Relaxed structures: Ba0.5Ca0.5HfO3/SrSnO3 on SrSnO3(001)

Each layer is strained to the substrate's lattice, and an alloy is one ordered cell. In a superlattice, the layers' middles were held while the interfaces relaxed.

Bulk Ba0.5Ca0.5HfO3, strained in its (001) plane, started from a⁻a⁻c⁻ tilts (Ba0.5Ca0.5HfO3), relaxed in r2SCAN:
{"group": "P2/c", "cell": {"a": 5.723, "b": 5.723, "c": 8.306, "beta": 90.03}, "sites": [["Ba", "2f", 0.5, 0.4994, 0.75], ["Ca", "2e", 0, 0.0146, 0.25], ["Hf", "2c", 0, 0.5, 0], ["Hf", "2d", 0.5, 0, 0], ["O", "2e", 0, 0.438, 0.25], ["O", "2f", 0.5, 0.0326, 0.25], ["O", "4g", 0.1982, 0.199, 0.5267], ["O", "4g", 0.2903, 0.2907, 0.9837]]}
